Relaxed surfaces of GeMg2Te4 (I-4)

Miller indices refer to the conventional cell with roughly a = 6.2 Å, c = 12.0 Å. A slab's termination, or an adsorbate's site, needn't be the most stable one. Unless it was free, the lattice is the bulk crystal's, which may come from another functional.

A (001) slab (6 Ge, 12 Mg and 24 Te atoms), relaxed in r2SCAN+rVV10 with the first 24 atoms held:
42
Lattice="8.7047 0 0 0 8.7047 0 0 0 32.4498" pbc="T T F"
Te 2.319 0.223 11.795
Te 2.034 4.129 11.795
Te 6.671 4.576 11.795
Te 6.386 8.481 11.795
Mg 6.529 2.176 13.203
Mg 2.176 6.529 13.203
Te 0.223 2.034 14.612
Te 4.129 2.319 14.612
Te 4.576 6.386 14.612
Te 8.481 6.671 14.612
Ge 0 0 16.225
Mg 4.352 0 16.225
Mg 0 4.352 16.225
Ge 4.352 4.352 16.225
Te 6.671 0.223 17.838
Te 6.386 4.129 17.838
Te 2.319 4.576 17.838
Te 2.034 8.481 17.838
Mg 2.176 2.176 19.247
Mg 6.529 6.529 19.247
Te 4.576 2.034 20.655
Te 8.481 2.319 20.655
Te 0.223 6.386 20.655
Te 4.129 6.671 20.655
Te 4.4 1.919 8.432
Te 8.657 2.434 8.432
Te 0.21 6.483 8.565
Te 4.142 6.574 8.565
Mg 6.529 6.529 9.755
Ge 4.246 0.036 10.081
Mg 0.104 0.236 10.097
Mg 4.249 4.116 10.097
Ge 0.106 4.316 10.081
Ge 0.037 4.458 22.368
Mg 4.117 4.456 22.353
Mg 0.236 8.601 22.353
Ge 4.315 8.599 22.368
Mg 6.529 2.176 22.694
Te 6.575 4.563 23.884
Te 6.482 8.494 23.884
Te 2.433 0.047 24.018
Te 1.919 4.305 24.018

A (102) slab (5 Ge, 10 Mg and 20 Te atoms), relaxed in r2SCAN+rVV10 with the first 20 atoms held:
35
Lattice="6.1551 0 0 0 17.2519 0 0 0 27.3697" pbc="T T F"
Mg 0 4.155 11.472
Ge 0 8.468 11.472
Te 4.875 10.737 11.505
Mg 0 17.094 11.472
Te 4.358 2.029 11.585
Te 4.674 14.681 11.581
Te 1.481 12.854 13.374
Mg 3.078 6.272 13.628
Mg 3.078 10.585 13.628
Ge 3.078 14.898 13.628
Te 1.596 3.859 13.737
Te 1.28 8.459 13.741
Te 1.797 17.167 13.661
Te 4.559 2.032 15.53
Ge 0 4.076 15.784
Te 4.875 6.345 15.817
Mg 0 12.702 15.784
Mg 0 17.015 15.784
Te 4.674 10.289 15.893
Te 4.358 14.889 15.897
Te 4.099 2.124 6.976
Mg 6.126 2.104 8.676
Te 0.966 8.404 9.09
Te 1.538 17.141 9.164
Ge 3.028 2.035 9.279
Te 1.636 4.278 9.263
Mg 3.201 8.862 10.413
Te 4.447 6.444 11.215
Te 1.544 8.313 17.442
Mg 2.847 5.851 17.581
Ge 3.019 10.402 17.937
Te 1.164 3.837 18.059
Te 1.501 12.521 18.154
Mg 6.102 10.258 18.561
Te 4.058 10.131 20.241

A (110) slab (8 Ge, 16 Mg and 32 Te atoms), relaxed in r2SCAN+rVV10 with the first 30 atoms held:
56
Lattice="7.4474 0 0 -2.7268 14.127 0 0 0 31.7293" pbc="T T F"
Mg 3.724 0 11.512
Mg -1.363 7.063 11.512
Te 3.464 2.77 11.655
Te -1.623 9.834 11.655
Te -0.046 2.824 13.465
Te 2.314 9.887 13.465
Mg 0 0 13.689
Ge 4.904 3.532 13.689
Mg 2.36 7.063 13.689
Ge -0.183 10.595 13.689
Te 5.024 6.125 13.912
Te -0.063 13.188 13.912
Te 3.726 2.408 15.722
Te -1.361 9.471 15.722
Mg 1.18 3.532 15.865
Mg 3.54 10.595 15.865
Te 0.921 6.302 16.007
Te 3.281 13.366 16.007
Te 4.858 6.356 17.817
Te -0.229 13.419 17.817
Ge 0 0 18.041
Mg 4.904 3.532 18.041
Ge 2.36 7.063 18.041
Mg -0.183 10.595 18.041
Te 0.12 2.593 18.264
Te 2.481 9.656 18.264
Te 1.182 5.94 20.075
Te 3.542 13.003 20.075
Mg 3.724 0 20.217
Mg -1.363 7.063 20.217
Te 0.629 5.44 7.623
Te 4.546 11.573 7.596
Te 1.48 9.078 8.472
Te 0.237 2.877 8.637
Ge -2.312 13.872 8.868
Te 0.382 13.253 9.015
Te 4.671 6.43 9.076
Mg -0.761 10.659 9.126
Ge 2.042 6.699 9.402
Mg 2.713 11.281 9.621
Mg 5.353 3.786 9.773
Te 3.7 13.254 11.31
Te 1.065 5.803 11.608
Te -1.7 9.802 20.174
Te 3.79 2.789 20.607
Mg 0.155 0.483 21.767
Mg 2.734 7.506 21.905
Te 0.362 3.166 22.234
Ge -0.402 10.292 22.419
Te -0.311 13.256 22.546
Ge 5.273 3.722 22.682
Te 5.171 6.378 22.82
Te 2.336 9.988 22.96
Mg 2.613 1.821 23.31
Te 5.141 9.59 24.029
Te 4.566 2.664 24.888
